Relaxed structures from a DFT study of Na on Hf's site in HfZrO4 (P21)

They can include metastable forms and reference structures, such as a clean host or a free molecule. Learned potentials proposed many of the starting structures, and made any amorphous part.

A periodic cell (Hf31NaO128Zr32, atomic moments summing to 0.9 μB), relaxed in r2SCAN:
192
Lattice="10.1016 -10.1551 -0.0009 -10.1016 -10.1551 0.0009 -10.097 0 -10.5312" pbc="T T T"
Hf -13.963 -15.259 -10.377
Hf -8.934 -15.175 -10.357
Na -19.229 -10.32 -10.445
Hf -13.985 -10.165 -10.368
Hf -3.865 -10.174 -10.367
Hf -8.92 -10.144 -10.365
Hf -8.907 -5.087 -10.364
Hf -13.934 -5.027 -10.352
O -17.377 -9.3 -10.178
O -7.897 -6.923 -9.853
O -7.879 -16.927 -9.766
O -2.884 -11.991 -9.844
O -12.942 -11.928 -9.837
O -7.904 -11.947 -9.837
O -12.933 -6.851 -9.819
O -2.83 -6.885 -9.832
O -7.871 -2.084 -9.778
O -5.239 -8.89 -9.35
O -5.239 -13.951 -9.335
O -10.3 -13.914 -9.315
O -10.299 -8.883 -9.35
O -15.275 -8.839 -9.306
O -10.293 -3.85 -9.34
O -5.223 -3.823 -9.335
O -0.239 -8.771 -9.181
O -5.196 -16.459 -9.114
O -10.279 -16.409 -9.127
O -0.288 -11.521 -9.084
O -15.322 -11.424 -9.139
O -10.279 -11.4 -9.134
O -5.244 -11.419 -9.117
O -10.277 -6.361 -9.135
O -5.215 -6.359 -9.126
O -7.758 -19.504 -8.895
O -12.986 -14.521 -8.618
O -7.941 -14.475 -8.598
O -2.873 -14.521 -8.601
O -7.94 -9.461 -8.605
O -2.903 -9.48 -8.6
O -12.984 -9.449 -8.604
O -7.97 -4.501 -8.561
Zr -9 -17.649 -8.062
Zr -13.942 -12.716 -8.08
Zr -8.916 -12.654 -8.061
Zr -3.852 -12.673 -8.063
Zr -8.899 -7.599 -8.075
Zr -3.839 -7.625 -8.079
Zr -8.908 -2.542 -8.118
Zr -13.912 -7.587 -8.048
Zr -1.125 -10.139 -7.777
Zr -11.291 -15.179 -7.712
Zr -6.249 -15.205 -7.726
Zr -11.268 -10.133 -7.739
Zr -6.22 -10.14 -7.735
Zr -11.247 -5.062 -7.739
Zr -6.221 -5.092 -7.733
Zr -16.182 -10.211 -7.64
O -7.207 -17.047 -7.185
O -12.233 -12.006 -7.202
O -7.208 -11.976 -7.173
O -12.22 -6.917 -7.187
O -7.18 -6.946 -7.187
O -2.149 -6.884 -7.178
O -7.189 -1.79 -7.167
O -2.19 -11.966 -7.149
O -4.871 -13.964 -6.677
O -9.904 -8.874 -6.69
O -4.854 -8.887 -6.687
O 0.265 -8.868 -6.655
O -9.913 -3.805 -6.662
O -4.861 -3.799 -6.67
O -9.913 -13.936 -6.65
O -14.907 -8.882 -6.633
O -9.902 -16.468 -6.475
O -4.845 -16.501 -6.473
O -14.918 -11.416 -6.472
O -9.88 -11.398 -6.471
O -4.856 -11.421 -6.464
O 0.204 -11.405 -6.475
O -9.878 -6.341 -6.46
O -4.846 -6.344 -6.446
O 2.847 -9.407 -6.084
O -7.255 -14.476 -5.964
O -2.191 -14.493 -5.974
O -12.267 -9.428 -5.959
O -2.164 -9.383 -5.967
O -7.246 -4.333 -5.958
O -2.203 -4.334 -5.952
O -7.237 -9.411 -5.931
Hf -1.155 -12.689 -5.46
Hf -6.215 -17.761 -5.448
Hf -11.264 -12.671 -5.432
Hf -6.215 -12.701 -5.448
Hf -11.242 -7.614 -5.428
Hf -6.212 -7.619 -5.43
Hf -1.172 -7.602 -5.435
Hf -6.23 -2.56 -5.433
Hf -8.92 -15.213 -5.07
Hf -3.858 -15.238 -5.106
Hf -3.82 -10.165 -5.144
Hf -13.933 -10.141 -5.054
Hf -8.916 -10.149 -5.098
Hf 1.172 -10.146 -5.113
Hf -8.926 -5.068 -5.091
Hf -3.87 -5.087 -5.08
O -2.836 -17.042 -4.579
O 2.21 -11.952 -4.569
O -2.812 -11.948 -4.553
O 2.213 -6.864 -4.574
O -2.848 -1.796 -4.571
O -7.839 -11.892 -4.51
O -7.869 -6.858 -4.54
O -2.848 -6.895 -4.536
O -5.228 -13.971 -4.081
O -0.186 -13.947 -4.06
O -10.235 -8.872 -4.1
O -5.209 -8.917 -4.108
O -0.206 -8.878 -4.068
O 4.842 -8.893 -4.074
O -5.261 -3.839 -4.069
O -0.195 -3.788 -4.051
O -5.216 -16.511 -3.875
O -0.18 -16.489 -3.858
O -5.178 -11.463 -3.901
O -10.287 -11.409 -3.924
O -0.164 -11.401 -3.874
O 4.873 -11.433 -3.871
O -0.167 -6.337 -3.871
O -5.221 -6.38 -3.826
O -2.876 -14.539 -3.351
O 2.17 -9.437 -3.389
O -2.878 -19.582 -3.348
O -7.93 -14.511 -3.345
O 2.16 -14.526 -3.329
O -2.922 -9.471 -3.324
O -2.888 -4.37 -3.341
O -7.912 -9.433 -3.205
Zr -3.85 -17.758 -2.794
Zr -8.952 -12.661 -2.775
Zr -3.818 -12.721 -2.795
Zr 1.184 -12.672 -2.805
Zr -8.923 -7.587 -2.77
Zr -3.874 -7.645 -2.777
Zr 1.191 -7.612 -2.803
Zr -3.876 -2.538 -2.792
Zr -6.175 -10.266 -2.618
Zr -6.228 -15.239 -2.485
Zr -11.256 -10.158 -2.454
Zr -1.178 -10.146 -2.485
Zr 3.873 -10.148 -2.477
Zr -6.237 -5.075 -2.467
Zr -1.177 -5.074 -2.465
Zr -1.173 -15.223 -2.449
O -2.174 -17.02 -1.908
O -2.133 -11.981 -1.927
O 2.883 -11.988 -1.927
O -7.22 -11.93 -1.874
O -2.159 -6.91 -1.932
O 2.903 -6.928 -1.947
O -2.258 -1.793 -1.895
O -7.214 -6.923 -1.826
O -10.009 -8.803 -1.489
O -4.857 -13.981 -1.425
O 0.191 -13.937 -1.388
O -10.016 -11.526 -1.362
O -5.166 -8.897 -1.372
O 0.16 -8.889 -1.415
O 5.238 -8.892 -1.421
O 0.209 -3.852 -1.394
O -4.875 -3.804 -1.406
O -4.854 -16.511 -1.204
O 0.205 -16.467 -1.177
O -4.824 -11.419 -1.238
O 0.193 -11.402 -1.204
O 5.207 -11.416 -1.194
O 0.2 -6.364 -1.204
O -4.793 -6.328 -1.191
O -2.206 -14.456 -0.7
O 2.869 -14.501 -0.693
O -2.286 -9.358 -0.739
O 2.84 -9.413 -0.726
O 7.903 -9.417 -0.684
O 2.888 -4.396 -0.708
O -2.187 -4.332 -0.714
Hf -1.134 -17.814 -0.162
Hf -6.23 -12.735 -0.176
Hf -1.163 -12.672 -0.168
Hf 3.875 -12.688 -0.163
Hf -1.172 -7.605 -0.175
Hf 3.887 -7.627 -0.183
Hf -1.153 -2.525 -0.17
Hf -6.158 -7.432 -0.072

A periodic cell (Hf31NaO128Zr32, charge +2, atomic moments summing to 0.9 μB), relaxed in r2SCAN:
192
Lattice="10.1016 -10.1551 -0.0009 -10.1016 -10.1551 0.0009 -10.097 0 -10.5312" pbc="T T T"
Hf -13.915 -15.317 -10.391
Hf -8.925 -15.227 -10.36
Hf -13.914 -10.179 -10.391
Hf -3.86 -10.174 -10.376
Na -19.336 -10.069 -10.445
Hf -8.918 -10.147 -10.379
Hf -13.949 -5.051 -10.376
Hf -8.915 -5.074 -10.388
O -17.214 -10.682 -10.033
O -12.88 -11.944 -9.851
O -7.901 -17.133 -9.764
O -2.816 -11.953 -9.831
O -7.883 -11.946 -9.849
O -12.941 -6.873 -9.83
O -2.828 -6.919 -9.832
O -7.861 -6.828 -9.827
O -5.231 -13.959 -9.356
O -15.331 -8.908 -9.354
O -10.302 -8.878 -9.352
O -5.238 -8.899 -9.364
O -5.175 -3.869 -9.391
O -10.271 -13.927 -9.333
O -10.287 -3.84 -9.328
O -15.193 -11.537 -9.188
O -5.233 -16.503 -9.133
O -10.277 -16.417 -9.13
O -0.074 -11.512 -9.082
O -10.253 -11.404 -9.142
O -5.227 -11.432 -9.143
O -0.247 -8.767 -9.125
O -10.256 -6.351 -9.144
O -5.202 -6.377 -9.126
O -7.869 -4.2 -8.729
O -12.955 -14.563 -8.635
O -7.937 -14.522 -8.617
O -2.901 -14.542 -8.614
O -13.012 -9.473 -8.617
O -2.909 -9.495 -8.588
O -7.925 -9.426 -8.642
Zr -13.86 -12.786 -8.074
Zr -8.904 -12.669 -8.073
Zr -3.853 -12.675 -8.079
Zr -13.948 -7.617 -8.07
Zr -8.91 -7.614 -8.072
Zr -3.842 -7.635 -8.066
Zr -9.016 -17.646 -7.972
Zr -9.018 -2.604 -7.943
Zr -16.098 -10.294 -7.828
Zr -11.263 -10.14 -7.751
Zr -6.223 -10.148 -7.759
Zr -1.145 -10.144 -7.767
Zr -11.312 -5.108 -7.765
Zr -6.227 -5.075 -7.79
O -7.789 -19.459 -7.682
Zr -11.264 -15.191 -7.711
Zr -6.236 -15.194 -7.729
O -7.193 -1.832 -7.376
O -12.217 -11.997 -7.211
O -7.201 -11.973 -7.189
O -2.148 -12.017 -7.195
O -12.249 -6.936 -7.211
O -7.227 -6.864 -7.195
O -2.158 -6.879 -7.172
O -7.232 -16.957 -7.126
O -9.905 -13.94 -6.654
O -4.861 -13.949 -6.675
O -14.996 -8.881 -6.677
O -9.919 -8.882 -6.7
O -4.884 -8.877 -6.689
O -9.959 -3.842 -6.662
O -4.889 -3.819 -6.719
O 0.148 -8.855 -6.557
O -9.927 -16.463 -6.452
O -4.825 -16.483 -6.488
O -14.94 -11.439 -6.493
O -9.88 -11.403 -6.482
O -4.846 -11.41 -6.483
O -9.909 -6.351 -6.469
O -4.867 -6.339 -6.469
O 0.166 -11.438 -6.438
O 2.688 -9.382 -6.241
O -2.202 -14.513 -5.983
O -7.248 -14.449 -5.964
O -12.305 -9.418 -5.99
O -7.259 -9.39 -5.973
O -2.213 -9.4 -5.975
O -7.312 -4.293 -6.039
O -2.229 -4.301 -5.982
Hf -6.176 -17.676 -5.45
Hf -6.215 -12.685 -5.452
Hf -6.228 -7.604 -5.451
Hf -6.243 -2.564 -5.479
Hf -11.257 -12.669 -5.431
Hf -1.215 -12.724 -5.44
Hf -11.268 -7.626 -5.44
Hf -1.209 -7.602 -5.422
Hf -8.91 -15.204 -5.079
Hf -3.865 -15.221 -5.103
Hf -8.919 -10.15 -5.108
Hf -13.964 -10.147 -5.086
Hf -3.876 -10.133 -5.138
Hf -8.929 -5.102 -5.09
Hf -3.887 -5.082 -5.104
Hf 1.022 -10.167 -5.043
O -2.849 -17.035 -4.583
O -2.851 -11.945 -4.587
O 2.199 -11.93 -4.639
O -7.888 -6.861 -4.553
O -2.886 -6.887 -4.552
O 2.218 -6.856 -4.567
O -2.851 -1.786 -4.588
O -7.852 -11.901 -4.516
O -5.234 -13.96 -4.077
O -0.181 -13.958 -4.075
O -10.259 -8.88 -4.117
O -5.254 -8.893 -4.1
O 4.809 -8.889 -4.127
O -5.277 -3.815 -4.118
O -0.197 -3.791 -4.056
O -0.268 -8.878 -4.006
O -5.23 -16.5 -3.893
O -0.193 -16.498 -3.863
O -10.289 -11.414 -3.919
O -5.211 -11.439 -3.896
O -0.195 -11.416 -3.866
O 4.862 -11.424 -3.893
O -0.176 -6.34 -3.874
O -5.244 -6.359 -3.847
O 2.184 -9.419 -3.494
O -2.901 -19.589 -3.36
O -2.866 -14.513 -3.368
O 2.17 -14.53 -3.356
O -2.906 -4.375 -3.358
O -7.946 -14.519 -3.348
O -2.939 -9.475 -3.326
O -7.938 -9.46 -3.246
Zr -3.842 -17.763 -2.806
Zr -8.948 -12.655 -2.779
Zr -3.802 -12.687 -2.845
Zr 1.193 -12.694 -2.818
Zr -8.942 -7.6 -2.787
Zr -3.885 -7.629 -2.795
Zr 1.181 -7.598 -2.813
Zr -3.877 -2.53 -2.818
Zr -6.209 -10.236 -2.581
Zr -6.254 -15.235 -2.506
Zr -1.169 -15.225 -2.453
Zr -11.27 -10.168 -2.475
Zr -1.196 -10.131 -2.458
Zr 3.871 -10.147 -2.499
Zr -6.24 -5.09 -2.473
Zr -1.194 -5.069 -2.476
O 2.888 -11.994 -1.957
O -2.193 -17.012 -1.897
O -7.192 -12.014 -1.857
O -2.122 -11.988 -1.942
O -2.167 -6.912 -1.933
O 2.877 -6.887 -1.932
O -2.223 -1.827 -1.916
O -7.211 -6.984 -1.846
O -10.046 -8.788 -1.52
O -4.84 -13.964 -1.439
O 0.217 -13.953 -1.406
O -5.012 -8.901 -1.405
O 0.188 -8.882 -1.409
O 5.229 -8.884 -1.444
O -4.879 -3.813 -1.436
O 0.201 -3.843 -1.396
O -9.968 -11.499 -1.325
O -4.778 -11.437 -1.263
O -4.875 -16.5 -1.218
O 0.206 -16.478 -1.188
O 0.213 -11.409 -1.223
O 5.222 -11.418 -1.215
O 0.198 -6.352 -1.216
O -4.831 -6.341 -1.194
O 2.826 -9.393 -0.767
O -2.184 -14.474 -0.709
O 2.869 -14.537 -0.697
O -2.219 -9.378 -0.725
O 7.912 -9.426 -0.682
O -2.189 -4.334 -0.711
O 2.864 -4.291 -0.733
O -7.111 -9.71 -0.441
Hf -6.042 -12.786 -0.286
Hf -1.128 -17.812 -0.153
Hf -1.124 -12.688 -0.187
Hf 3.882 -12.698 -0.185
Hf -1.158 -7.593 -0.183
Hf 3.884 -7.626 -0.185
Hf -1.134 -2.519 -0.188
Hf -6.162 -7.516 -0.105

A periodic cell (Hf15NaO64Zr16, atomic moments summing to 0.9 μB), relaxed in r2SCAN:
96
Lattice="-0.0046 0 10.5321 10.0993 0 5.2652 -0.0023 10.1551 5.266" pbc="T T T"
O 2.199 0.802 2.033
Zr 1.18 2.513 2.442
Zr 3.825 0.027 2.79
O 2.91 3.256 3.338
O 5.266 1.282 3.844
O 0.193 6.391 3.876
O 0.198 1.275 3.97
O 0.183 3.834 4.053
O 2.865 5.776 4.538
O 2.886 0.725 4.613
Hf 3.909 2.532 5.053
Hf 1.168 0.021 5.435
Hf 6.285 0 5.393
Hf 1.15 5.129 5.403
O 2.214 3.284 5.914
O 7.223 3.287 5.992
O 2.164 7.963 6.017
O 4.894 1.27 6.424
O 4.815 6.345 6.461
O 9.758 1.361 6.615
O 4.865 3.801 6.67
O 7.175 0.682 7.179
O 2.184 0.772 7.165
O 7.176 5.797 7.181
O 2.067 5.594 7.251
Zr 1.28 2.664 7.606
Zr 1.151 7.576 7.725
Zr 6.138 7.623 7.708
Zr 6.218 2.53 7.756
Zr 8.953 0.015 8.047
Zr 3.852 5.093 8.059
Zr 8.903 5.12 8.074
O 2.953 3.274 8.612
O 7.935 3.258 8.608
O 2.876 8.325 8.609
O 7.844 8.269 8.609
O 5.096 1.28 9.108
O 0.147 6.267 9.147
O 5.217 6.36 9.124
O 0.204 3.627 9.324
O 5.292 3.843 9.336
O 0.195 8.874 9.328
O 5.242 8.897 9.317
O 1.379 1.294 9.416
O 7.852 0.786 9.83
O 2.645 0.903 9.786
O 2.834 5.834 9.834
O 7.915 5.828 9.834
Hf 3.855 7.632 10.338
Hf 8.923 2.554 10.366
Hf 3.928 2.685 10.395
Hf 8.978 7.678 10.38
Hf 6.176 0.013 10.667
Hf 1.152 5.086 10.721
Hf 6.251 5.131 10.699
O 7.256 3.304 11.246
O 7.236 8.359 11.207
O 2.232 3.357 11.254
O 2.225 8.414 11.266
O 4.798 1.301 11.663
O 9.863 6.312 11.724
O 4.853 6.379 11.719
O 9.879 1.287 11.903
O 4.881 3.845 11.921
O 9.905 3.815 11.888
O 4.889 8.909 11.889
O 9.787 8.768 12.025
O 2.14 5.84 12.446
O 7.095 0.706 12.451
O 7.2 5.79 12.47
Zr 6.231 2.57 12.992
Zr 6.236 7.631 12.995
Zr 1.142 7.69 13.009
Zr 3.902 10.129 13.201
Zr 8.888 5.038 13.321
Zr 3.829 5.092 13.313
O 7.915 3.244 13.901
O 7.89 8.326 13.915
O 2.856 8.413 13.897
O 5.217 6.36 14.385
O 0.067 8.954 14.443
O 5.225 8.92 14.547
O 5.255 3.822 14.584
O 8.072 0.746 15.036
O 7.875 5.799 15.104
Hf 3.831 7.601 15.6
Hf 8.903 7.608 15.6
Hf 8.864 2.567 15.75
Hf 6.186 5.094 15.964
Na 1.14 9.91 16.178
O 7.263 8.423 16.538
O 9.88 6.383 17.017
O 4.802 8.899 17.146
O 9.902 8.884 17.108
O 9.909 3.868 17.18
Zr 8.75 9.966 18.462

A periodic cell (Hf15NaO64Zr16, charge +2, net moment 1 μB), relaxed in HSE06:
96
Lattice="-0.0046 0 10.5321 10.0993 0 5.2652 -0.0023 10.1551 5.266" pbc="T T T"
Zr 1.051 2.647 2.568
O 2.331 0.889 2.88
O 2.797 3.398 3.44
O 5.201 1.259 3.839
O 0.126 1.28 3.948
O 0.206 6.314 3.871
O 0.133 3.817 4.079
O 2.681 0.799 4.282
O 7.919 0.723 4.583
Hf 3.904 2.622 5.093
Hf 1.193 5.079 5.439
O 7.221 3.206 5.989
O 2.23 3.332 6.027
O 4.796 1.216 6.381
O 4.895 6.264 6.409
O 9.827 1.377 6.683
O 4.867 3.747 6.692
O 2.222 5.942 7.104
O 2.177 0.728 7.161
O 7.144 0.659 7.215
O 7.249 5.774 7.16
Zr 6.296 7.526 7.729
Zr 6.236 2.484 7.753
Zr 1.127 2.551 7.753
Zr 1.06 7.548 7.863
Zr 8.948 -0.001 8.022
Zr 3.839 5.049 8.021
Zr 4.08 10.005 7.974
Zr 8.908 5.103 8.091
O 2.859 8.331 8.441
O 7.881 3.286 8.626
O 7.869 8.342 8.623
O 2.83 3.219 8.686
O 0.066 1.359 9.029
O 5.037 1.26 9.084
O 5.181 6.316 9.053
O 0.145 6.317 9.154
O 0.167 3.826 9.34
O 5.224 3.815 9.329
O 0.158 8.885 9.347
O 5.21 8.857 9.307
O 7.846 0.772 9.769
O 2.802 5.803 9.769
O 7.883 5.855 9.803
O 2.958 0.427 10.072
Hf 3.834 7.559 10.316
Hf 8.874 2.537 10.378
Hf 3.911 2.634 10.417
Hf 8.982 7.634 10.354
Na 0.824 0.079 10.625
Hf 1.149 5.056 10.732
Hf 6.233 5.08 10.675
Hf 6.244 10.14 10.682
Hf 1.025 10.138 10.761
O 2.221 8.42 11.222
O 7.284 8.367 11.23
O 2.163 3.178 11.319
O 7.197 3.27 11.255
O 4.836 1.236 11.706
O 4.861 6.34 11.671
O 9.848 1.268 11.758
O 9.918 6.313 11.751
O 4.831 3.795 11.949
O 9.906 3.799 11.946
O 4.884 8.841 11.89
O 10.014 8.794 11.991
O 2.178 5.812 12.421
O 7.21 5.779 12.436
O 7.174 0.702 12.451
Zr 6.303 7.615 12.937
Zr 6.234 2.526 13.005
Zr 1.148 7.642 13.017
Zr 3.887 10.054 13.178
Zr 8.873 5.038 13.33
Zr 3.824 5.089 13.312
O 7.876 3.273 13.903
O 2.892 8.314 13.895
O 7.955 8.297 13.856
O 5.243 6.353 14.336
O 0.128 8.806 14.46
O 5.299 8.89 14.504
O 5.214 3.823 14.584
O 7.897 5.797 15.085
O 2.838 5.914 15.07
Hf 4.054 7.537 15.501
Hf 8.886 7.596 15.637
Hf 8.95 2.5 15.656
Hf 6.258 10.138 15.932
Hf 6.277 4.997 15.964
O 2.949 9.65 16.245
O 7.248 8.354 16.487
O 9.917 6.38 17.024
O 9.889 3.879 17.216
O 4.954 8.766 17.155
O 9.887 8.897 17.173
Zr 8.906 10.151 18.621

A periodic cell (Hf15NaO64Zr16, charge +1), relaxed in HSE06:
96
Lattice="-0.0046 0 10.5321 10.0993 0 5.2652 -0.0023 10.1551 5.266" pbc="T T T"
O 2.231 0.824 2.043
Zr 1.169 2.515 2.433
Zr 3.816 0.017 2.814
O 2.878 3.272 3.347
O 0.178 1.273 3.905
O 5.239 1.281 3.853
O 0.189 6.387 3.864
O 0.16 3.833 4.046
O 2.865 5.776 4.529
O 2.854 0.738 4.712
Hf 3.894 2.544 5.066
Hf 1.137 5.149 5.381
O 2.178 3.286 5.917
O 7.191 3.299 6.001
O 2.15 7.938 6.026
O 4.872 1.243 6.47
O 4.801 6.338 6.479
O 9.792 1.363 6.567
O 4.838 3.793 6.68
O 7.197 0.729 7.17
O 7.183 5.828 7.174
O 2.033 5.55 7.266
O 2.255 0.845 7.41
Zr 1.211 2.824 7.6
Zr 1.144 7.569 7.726
Zr 6.108 7.596 7.729
Zr 6.212 2.552 7.75
Zr 8.948 0.016 8.007
Zr 3.827 5.077 8.073
Zr 8.893 5.125 8.079
O 2.897 3.284 8.639
O 7.9 3.282 8.616
O 2.835 8.36 8.63
O 1.665 0.921 8.732
O 7.774 8.283 8.669
O 5.202 1.276 9.143
O 5.191 6.351 9.117
O 0.13 6.277 9.155
O 0.179 3.626 9.319
O 5.237 3.835 9.322
O 0.175 8.874 9.323
O 5.21 8.889 9.344
O 2.727 0.834 9.63
O 7.908 0.757 9.839
O 7.914 5.832 9.829
O 2.815 5.854 9.819
Hf 8.906 2.551 10.358
Hf 3.889 2.653 10.402
Hf 3.834 7.622 10.361
Hf 8.986 7.681 10.392
Hf 1.097 10.145 10.634
Hf 6.214 0.045 10.714
Hf 1.137 5.093 10.733
Hf 6.241 5.105 10.68
Hf 6.297 10.145 10.658
O 7.219 3.282 11.24
O 7.269 8.376 11.244
O 2.203 3.349 11.259
O 2.231 8.477 11.308
O 4.795 1.286 11.689
O 9.86 6.331 11.747
O 4.864 6.358 11.719
O 10.004 1.31 11.892
O 4.859 3.835 11.929
O 9.841 3.86 11.88
O 4.954 8.864 11.927
O 9.829 8.794 12.031
O 2.161 5.87 12.433
O 7.144 0.79 12.453
O 7.21 5.784 12.454
Zr 6.209 2.589 12.999
Zr 6.281 7.573 12.994
Zr 1.162 7.688 13.02
Zr 3.824 5.081 13.311
Zr 8.864 5.063 13.341
Zr 4.11 10.047 13.294
O 7.874 3.298 13.912
O 7.887 8.339 13.923
O 2.883 8.418 13.893
O 5.204 6.356 14.376
O 0.039 8.934 14.424
O 5.232 3.826 14.58
O 5.277 8.9 14.583
O 8.065 0.749 15.006
O 7.847 5.838 15.096
Hf 3.818 7.588 15.61
Hf 8.887 7.611 15.616
Hf 8.828 2.568 15.75
Hf 6.167 5.096 15.966
Na 1.18 9.956 16.112
O 7.32 8.497 16.641
O 9.887 6.396 17.038
O 9.923 8.892 17.119
O 9.889 3.878 17.192
O 4.813 8.897 17.184
Zr 8.689 9.877 18.44

A periodic cell (Hf15NaO64Zr16, net moment 1 μB), relaxed in HSE06:
96
Lattice="-0.0046 0 10.5321 10.0993 0 5.2652 -0.0023 10.1551 5.266" pbc="T T T"
O 2.337 0.789 1.631
Zr 1.081 2.663 2.462
O 2.867 3.249 3.317
O 0.241 1.282 3.839
O 5.298 1.255 3.851
O 0.207 6.324 3.863
O 0.176 3.821 4.039
O 2.856 0.746 4.446
O 2.884 5.762 4.544
O 7.951 0.726 4.576
Hf 3.87 2.539 5.063
Hf 1.177 0.019 5.412
Hf 1.186 5.084 5.446
O 2.196 3.245 5.954
O 7.237 3.233 5.978
O 2.2 8.055 6.012
O 4.865 1.232 6.409
O 4.853 6.302 6.449
O 9.844 1.39 6.614
O 4.869 3.764 6.687
O 7.161 0.675 7.221
O 2.129 5.666 7.246
O 7.22 5.795 7.165
O 2.199 0.732 7.262
Zr 6.238 2.509 7.72
Zr 1.172 2.573 7.734
Zr 1.17 7.632 7.667
Zr 6.247 7.584 7.704
Zr 8.973 0.021 8.01
Zr 3.865 5.052 8.04
Zr 8.906 5.123 8.068
Zr 4.018 10.083 8.149
O 7.921 3.277 8.586
O 2.868 8.376 8.624
O 7.83 8.368 8.613
O 2.881 3.206 8.686
O 0.093 1.365 9.001
O 4.944 1.264 9.133
O 0.18 6.382 9.133
O 5.216 6.351 9.093
O 5.289 3.831 9.319
O 0.202 3.853 9.332
O 0.194 8.935 9.298
O 5.227 8.885 9.324
O 7.857 0.795 9.775
O 2.876 5.801 9.825
O 7.912 5.84 9.8
Hf 8.915 2.543 10.35
Hf 3.851 7.579 10.349
Hf 8.953 7.642 10.348
Hf 3.942 2.712 10.445
Hf 1.159 5.138 10.703
Hf 6.264 5.121 10.697
Hf 6.295 10.137 10.69
O 2.794 0.82 10.931
O 7.252 3.297 11.234
O 7.227 8.322 11.225
O 2.204 3.372 11.291
O 2.234 8.415 11.272
O 4.914 1.304 11.74
O 9.941 1.283 11.681
O 4.873 6.346 11.721
O 9.904 6.321 11.734
O 4.902 3.838 11.943
O 9.906 3.807 11.932
O 4.897 8.845 11.908
O 9.813 8.812 11.975
O 7.238 0.743 12.433
O 2.182 5.867 12.45
O 7.241 5.795 12.453
Zr 6.287 2.555 13.003
Zr 6.274 7.597 13.009
Zr 1.135 7.676 13.008
Zr 3.922 10.055 13.17
Zr 8.948 0.006 13.307
Zr 3.839 5.085 13.321
Zr 8.945 5.095 13.339
O 7.92 3.299 13.892
O 2.847 8.425 13.922
O 7.913 8.355 13.889
O 5.226 6.331 14.356
O 0.066 8.802 14.404
O 5.225 3.796 14.58
O 5.246 8.899 14.553
O 7.898 5.832 15.083
Hf 8.974 2.508 15.624
Hf 3.858 7.585 15.614
Hf 8.926 7.65 15.598
Hf 6.235 5.043 15.946
Na 0.935 9.995 15.852
Hf 6.231 10.145 15.948
O 7.234 8.374 16.493
O 9.899 6.409 17.022
O 9.909 8.927 17.124
O 9.912 3.906 17.193
O 4.866 8.877 17.197

A periodic cell (Hf15NaO64Zr16, charge -1), relaxed in HSE06:
96
Lattice="-0.0046 0 10.5321 10.0993 0 5.2652 -0.0023 10.1551 5.266" pbc="T T T"
Zr 1.112 2.611 2.413
O 2.864 3.259 3.331
O 0.242 1.272 3.828
O 5.275 1.257 3.84
O 0.202 6.323 3.865
O 0.18 3.807 4.039
O 2.85 0.751 4.448
O 7.92 0.731 4.576
O 2.885 5.75 4.555
Hf 3.866 2.539 5.06
Hf 1.18 0.016 5.402
Hf 1.184 5.071 5.445
O 2.195 3.234 5.961
O 7.229 3.24 5.981
O 2.18 8.019 6.005
O 4.851 1.234 6.414
O 4.85 6.308 6.457
O 9.803 1.382 6.609
O 4.862 3.768 6.69
O 7.146 0.667 7.22
O 7.216 5.79 7.177
O 2.196 0.715 7.28
O 2.122 5.64 7.252
Zr 6.223 2.506 7.733
Zr 1.175 2.564 7.749
Zr 1.17 7.622 7.673
Zr 6.235 7.595 7.715
Zr 8.96 0.019 8.01
Zr 3.857 5.034 8.065
Zr 8.907 5.106 8.077
Zr 3.974 10.138 8.077
O 7.915 3.267 8.591
O 7.84 8.349 8.616
O 2.857 8.399 8.603
O 2.882 3.199 8.692
O 0.057 1.375 8.993
O 5.002 1.255 9.119
O 5.213 6.344 9.094
O 0.161 6.382 9.131
O 5.273 3.81 9.333
O 0.206 3.854 9.341
O 0.181 8.928 9.308
O 5.222 8.885 9.309
O 7.872 0.787 9.781
O 2.852 5.841 9.812
O 7.908 5.827 9.809
Hf 8.931 2.539 10.349
Hf 3.85 7.602 10.332
Hf 8.955 7.64 10.354
Hf 3.904 2.642 10.485
O 2.773 0.887 10.727
Hf 6.247 5.1 10.694
Hf 1.155 5.155 10.711
Hf 6.264 10.135 10.683
O 7.268 3.3 11.237
O 7.22 8.324 11.223
O 2.219 3.453 11.307
O 2.223 8.412 11.259
O 9.96 1.279 11.671
O 4.863 6.346 11.709
O 9.897 6.307 11.733
O 5 1.312 11.752
O 9.91 3.799 11.941
O 4.876 8.857 11.914
O 4.901 3.827 11.959
O 9.808 8.8 11.986
O 2.425 0.893 12.154
O 7.275 0.735 12.432
O 7.229 5.793 12.455
O 2.178 5.888 12.46
Zr 6.284 2.545 13
Zr 6.258 7.596 13.002
Zr 1.136 7.682 13.015
Zr 3.921 10.064 13.205
Zr 8.952 0.001 13.315
Zr 3.829 5.08 13.317
Zr 8.935 5.087 13.339
O 7.923 3.303 13.896
O 7.899 8.342 13.892
O 2.856 8.409 13.918
O 5.215 6.333 14.355
O 0.076 8.805 14.429
O 5.229 3.795 14.589
O 5.245 8.894 14.557
O 7.892 5.829 15.093
Hf 8.96 2.512 15.626
Hf 3.852 7.587 15.619
Hf 8.917 7.65 15.603
Na 0.968 10.026 15.904
Hf 6.237 10.151 15.948
Hf 6.228 5.046 15.957
O 7.228 8.365 16.499
O 9.887 6.406 17.028
O 9.908 8.924 17.133
O 9.92 3.891 17.196
O 4.86 8.885 17.19
